Relaxed surfaces of La7Ce3Ca3N13 (R3)

Miller indices refer to the conventional cell with roughly a = 13.2 Å, c = 9.0 Å. A slab's termination, or an adsorbate's site, needn't be the most stable one. Unless it was free, the lattice is the bulk crystal's, which may come from another functional.

A (31-42) slab (12 Ca, 12 Ce, 28 La and 52 N atoms), relaxed in r2SCAN with the first 52 atoms held:
104
Lattice="8.1837 0 0 1.6428 21.2729 0 0 0 23.7196" pbc="T T F"
La 0.849 2.491 10.445
N 8.363 8.111 10.442
Ca 5.681 9.04 10.431
La 9.006 10.676 10.448
N 6.613 11.463 10.408
Ca 4.099 12.351 10.447
N 9.758 21.144 10.431
La 5.665 0.822 10.463
La 4.041 4.121 10.469
La 7.349 5.795 10.495
N 4.8 6.523 10.479
Ce 2.487 7.38 10.497
N 3.227 9.605 10.519
La 7.349 13.949 10.475
Ce 2.443 15.527 10.482
N 8.349 16.39 10.483
La 5.712 17.254 10.523
N 3.157 17.84 10.518
Ce 8.987 18.836 10.529
N 6.755 19.556 10.527
Ca 4.045 20.535 10.485
N 6.586 3.197 10.567
N 1.645 13.194 10.563
N 3.279 1.613 10.724
N 1.669 4.967 10.697
N 4.85 14.774 10.651
N 2.388 7.236 13.019
La 3.305 9.856 13.033
N 2.636 15.476 13.03
Ca 8.138 16.404 13.019
La 3.279 18.041 13.036
N 9.069 18.828 12.995
Ca 6.555 19.716 13.035
La 8.163 0.041 13.063
Ce 3.257 1.619 13.069
N 0.979 2.482 13.071
La 6.525 3.346 13.111
N 3.971 3.932 13.106
Ce 1.617 4.928 13.117
N 7.569 5.648 13.115
Ca 4.859 6.627 13.073
La 8.122 8.187 13.051
La 6.498 11.486 13.056
La 1.622 13.16 13.082
N 7.257 13.888 13.066
Ce 4.943 14.745 13.084
N 5.683 16.97 13.107
N 5.664 0.866 13.239
N 0.859 10.561 13.155
N 4.102 20.559 13.151
N 5.736 8.978 13.312
N 4.126 12.332 13.285
La 6.516 3.177 7.838
La 4.891 6.521 7.926
La 4.864 14.654 7.894
La 8.198 16.393 7.934
Ce 0.077 0.001 8.039
N 5.999 0.713 8.011
Ca 3.153 1.685 7.98
N 0.735 2.135 8.016
N 4.246 4.089 8.007
Ca 1.636 5.071 8.008
N 7.47 5.967 8.044
Ce 8.161 8.197 8.012
La 3.25 9.847 7.967
N 8.979 10.402 8.043
N 7.239 13.682 8.037
La 3.282 18.027 7.97
La 6.537 19.713 7.957
N 5.985 9.06 8.059
Ce 6.505 11.449 8.06
N 4.332 12.162 8.07
Ca 1.579 13.129 8.074
N 5.808 17.11 8.073
N 4.035 20.389 8.085
N 2.486 7.413 8.17
N 2.458 15.496 8.181
N 9.028 18.802 8.181
N 3.444 1.574 15.405
N 1.728 4.966 15.402
N 4.89 14.605 15.38
N 7.941 0.015 15.457
Ca 0.734 2.504 15.523
N 6.413 3.061 15.516
Ca 7.356 5.813 15.524
N 4.891 6.754 15.507
N 8.132 8.297 15.5
N 3.419 9.876 15.484
N 6.388 11.316 15.5
N 1.934 12.98 15.537
Ca 7.295 13.999 15.482
N 8.233 16.385 15.45
N 3.303 17.954 15.465
N 6.527 19.67 15.481
Ce 5.768 0.834 15.554
La 2.451 7.318 15.646
Ce 5.7 8.939 15.563
Ce 4.122 12.281 15.588
La 2.395 15.563 15.645
La 5.785 17.159 15.575
La 8.956 18.809 15.585
La 4.186 20.466 15.618
La 4.079 4.04 15.65
La 8.965 10.641 15.662

A (21-31) slab (9 Ca, 9 Ce, 21 La and 39 N atoms), relaxed in r2SCAN with the first 28 atoms held:
78
Lattice="8.1837 0 0 -0.8138 14.1467 0 0 0 27.0449" pbc="T T F"
Ca 4.099 12.627 11.443
N 1.645 13.435 11.711
La 8.163 0.046 11.763
N 5.664 0.825 12.086
Ce 3.257 1.597 12.058
N 0.979 2.444 12.217
La 6.525 3.287 12.415
N 3.971 3.864 12.516
Ce 1.617 4.841 12.71
N 7.569 5.549 12.839
Ca 4.859 6.52 12.977
N 2.388 7.127 13.035
La -0.062 8.057 13.241
La 3.305 9.701 13.528
N 5.736 8.787 13.642
N 0.859 10.372 13.777
La 6.498 11.299 13.85
N 4.126 12.089 14.229
La 1.622 12.94 14.181
N 7.257 13.659 14.299
Ce 5.757 0.352 14.473
N 3.45 1.08 14.553
Ca 0.768 1.995 14.712
N 6.497 2.535 14.903
La 4.092 3.601 15.029
N 1.7 4.382 15.133
Ca 7.369 5.248 15.334
N 4.916 6.055 15.602
La 4.953 7.767 7.896
N 7.185 7.269 8.051
Ce 0.108 9.033 8.296
N 2.466 8.507 8.455
N 5.727 9.935 8.481
La 3.267 10.786 8.582
N 0.636 11.35 8.82
Ce 6.549 12.196 8.923
N 4.378 12.963 9.1
La 5.678 1.228 9.334
Ca 1.53 13.841 9.253
N 8.102 0.321 9.36
La 0.811 2.863 9.686
N 3.255 1.987 9.816
N 6.591 3.508 9.995
La 4.044 4.46 10.035
La 7.407 6.079 10.087
N 4.782 6.884 10.222
N 1.704 5.124 10.419
Ce 2.518 7.752 10.532
N 0.196 8.462 10.601
Ca 5.701 9.391 10.839
N 3.258 10.049 10.967
La 0.852 10.98 11.216
N 6.601 11.742 11.23
La 2.436 6.798 15.591
Ce 5.674 8.332 15.924
N -0.054 7.662 15.981
N 3.465 9.18 16.015
La 0.758 10.085 16.322
N 6.43 10.768 16.627
Ce 4.159 11.657 16.672
Ca 7.335 13.383 16.725
N 4.922 14.111 16.745
N 1.806 12.428 16.958
La 3.207 0.744 17.134
N 0.854 1.578 17.116
La 6.589 2.208 17.349
N 4.148 3.171 17.433
La 1.582 3.91 17.654
N 7.411 4.961 17.781
La 5.001 5.465 18.017
N 2.211 6.358 17.989
Ce 0.062 7.097 18.228
N 5.808 7.917 18.242
Ca 3.25 8.581 18.422
N 0.681 9.419 18.672
N 4.055 10.809 18.727
La 6.353 10.066 18.969
Ca 1.925 11.422 19.144

A (10-11) slab (6 Ca, 6 Ce, 14 La and 26 N atoms), relaxed in r2SCAN with the first 20 atoms held:
52
Lattice="8.1837 0 0 -2.4566 7.8062 0 0 0 29.3787" pbc="T T F"
N 4.97 7.449 12.094
La 7.312 2.279 12.351
N -0.942 4.882 12.816
La -0.821 7.407 12.881
N 1.673 2.28 13.28
La 1.612 4.826 13.399
La 4.119 2.084 13.969
N 1.584 7.365 13.954
N 4.25 4.694 14.255
Ca 4.039 7.218 14.507
N 6.55 2.27 14.872
Ce 6.527 4.602 15.112
N -1.463 7.131 15.432
La 0.752 1.927 15.631
N 0.751 4.691 15.879
Ce 0.844 7.108 16.164
N 3.202 1.795 16.573
La 3.25 4.43 16.681
N 3.157 7 17.014
Ca 5.672 1.784 17.184
N 1.104 5.986 8.124
Ce 3.546 0.207 8.217
N 3.707 2.586 8.61
La 3.228 5.202 8.586
N 5.663 0.2 8.996
Ce 5.787 2.707 9.248
La 5.624 7.733 9.65
N 5.569 5.177 9.71
N -0.271 2.44 10.025
Ca -0.068 5.211 10.003
N 2.425 0.011 10.343
La 2.362 2.499 10.645
N 2.595 5.032 10.998
Ca 2.452 7.562 11.262
N 4.964 2.572 11.503
Ce 4.881 4.989 11.852
N 5.677 4.45 17.448
La 5.715 6.99 17.723
N 0.127 1.735 18.135
Ca 0.014 4.325 18.302
N 0.081 7.015 18.656
Ce 2.526 1.622 18.899
N 2.65 4.221 19.248
N 4.914 1.534 19.443
La 2.511 6.838 19.353
La 5.042 4.066 19.837
N 5.111 6.72 20.112
La 7.356 1.538 20.361
N -0.68 4.221 20.628
N 1.485 1.377 20.892
La -0.947 6.682 20.978
Ca 1.475 3.672 21.261
